Relaxed structures: Na2Zn3Te4

One point defect at a time was put into Na2Zn3Te4: Na vacancy (site 1 of 2); Na vacancy (site 2 of 2). The perfect cell has 36 atoms. Its lattice was held, and the atoms relaxed.

A neutral Na vacancy (site 1 of 2) in Na2Zn3Te4 (P-43m), 36-atom cell, spin-polarized, relaxed in LDA (GPAW):
{"group": "I-43m", "cell": {"a": 12.645}, "sites": [["Na", "6b", 0, 0, 0.5], ["Na", "8c", 0.2396, 0.2396, 0.2396], ["Te", "8c", 0.1118, 0.1118, 0.1118], ["Te", "24g", 0.1244, 0.1244, 0.626], ["Zn", "12d", 0, 0.25, 0.5], ["Zn", "12e", 0, 0, 0.2479]]}

A neutral Na vacancy (site 2 of 2) in Na2Zn3Te4 (P-43m), 36-atom cell, relaxed in LDA (GPAW):
{"group": "I-43m", "cell": {"a": 12.645}, "sites": [["Na", "6b", 0, 0, 0.5], ["Na", "8c", 0.2363, 0.2363, 0.7637], ["Te", "8c", 0.1093, 0.1093, 0.8907], ["Te", "24g", 0.1263, 0.3699, 0.6301], ["Zn", "24g", 0.0057, 0.2415, 0.2415]]}
